Relaxed point defects in NbRe (Cmmm)

Each is one defect in a periodic cell, named by the atoms that it adds and removes. Nearby atoms may have rearranged, and its site needn't be the most stable one. Unless it was free, the lattice is the bulk crystal's, which may come from another functional.

Y in place of one Nb atom (Nb23Re24Y), relaxed in r2SCAN:
48
Lattice="9.5295 0 0 3.1765 0 -8.9887 0 9.0396 -4.4943" pbc="T T T"
Re 4.761 4.521 -11.235
Re 3.179 6.769 -11.219
Re 6.355 6.773 -11.231
Re 9.526 6.771 -11.235
Re 4.805 9.039 -11.185
Nb 6.367 0.001 -8.988
Nb 4.79 2.303 -8.988
Nb 7.941 2.265 -8.991
Nb 11.093 2.303 -8.987
Nb 3.178 4.521 -8.986
Nb 6.354 4.519 -8.989
Nb 9.528 4.516 -8.992
Nb 4.765 6.767 -8.978
Nb 7.94 6.767 -8.999
Nb 11.119 6.763 -8.989
Re 9.529 6.767 -6.762
Re 7.943 0 -6.741
Re 11.076 0 -6.687
Re 3.177 2.273 -6.721
Re 6.356 2.267 -6.738
Re 9.525 2.266 -6.743
Re 1.588 4.52 -6.742
Re 4.764 4.525 -6.735
Re 7.942 4.515 -6.748
Re 3.181 6.774 -6.74
Re 6.35 6.772 -6.745
Nb 3.177 0 -4.486
Nb 6.353 0 -4.494
Nb 9.529 0 -4.503
Nb 1.587 2.277 -4.494
Nb 4.766 2.273 -4.484
Nb 7.941 2.272 -4.505
Nb 3.178 4.523 -4.491
Nb 6.352 4.521 -4.494
Nb 9.528 4.519 -4.497
Nb 1.613 6.736 -4.496
Nb 7.916 6.736 -4.495
Nb 4.765 6.775 -4.492
Nb 6.338 9.039 -4.495
Re 1.63 0 -2.301
Re 7.901 0.001 -2.299
Re 6.351 2.266 -2.252
Re 9.527 2.271 -2.264
Re 4.763 0 -2.248
Re 3.18 2.269 -2.248
Re 4.765 4.52 -2.247
Re 7.945 4.518 -2.248
Y 0 0 0

Y in place of one Re atom (Nb24Re23Y), relaxed in r2SCAN:
48
Lattice="9.5295 0 0 3.1765 0 -8.9887 0 9.0396 -4.4943" pbc="T T T"
Re 7.936 4.533 -11.229
Re 11.123 4.527 -11.238
Re 3.122 6.703 -11.235
Re 6.407 6.706 -11.239
Re 9.531 6.778 -11.234
Re 11.087 9.036 -11.239
Nb 4.765 2.281 -8.999
Nb 7.95 2.272 -8.999
Nb 11.11 2.264 -9.004
Nb 3.172 4.517 -8.99
Nb 6.357 4.523 -8.987
Nb 9.529 4.52 -8.989
Nb 4.765 6.758 -8.978
Nb 7.949 6.775 -8.974
Nb 11.109 6.768 -8.979
Nb 3.125 9.039 -8.92
Re 9.532 6.779 -6.752
Y 4.765 0 -6.742
Re 7.971 0.004 -6.738
Re 3.122 2.333 -6.738
Re 6.407 2.336 -6.743
Re 9.528 2.262 -6.744
Re 1.594 4.507 -6.748
Re 4.767 4.526 -6.737
Re 7.936 4.513 -6.74
Re 3.176 6.758 -6.74
Re 6.351 6.773 -6.73
Nb 9.529 0.001 -4.494
Nb 1.58 2.263 -4.49
Nb 4.767 2.287 -4.48
Nb 7.946 2.267 -4.48
Nb 3.176 4.52 -4.494
Nb 6.356 4.534 -4.479
Nb 9.526 4.506 -4.51
Nb 1.586 6.753 -4.509
Nb 4.773 6.777 -4.499
Nb 7.936 6.772 -4.508
Nb 6.405 -0.001 -4.444
Re 1.587 0 -2.261
Re 9.531 2.266 -2.258
Re 1.586 4.514 -2.251
Re 4.766 0 -2.234
Re 7.941 0 -2.247
Re 3.177 2.282 -2.248
Re 6.351 2.261 -2.237
Nb 3.228 0.001 -0.069
Nb 9.478 0.001 -0.05
Nb 6.353 -0.001 -0.001
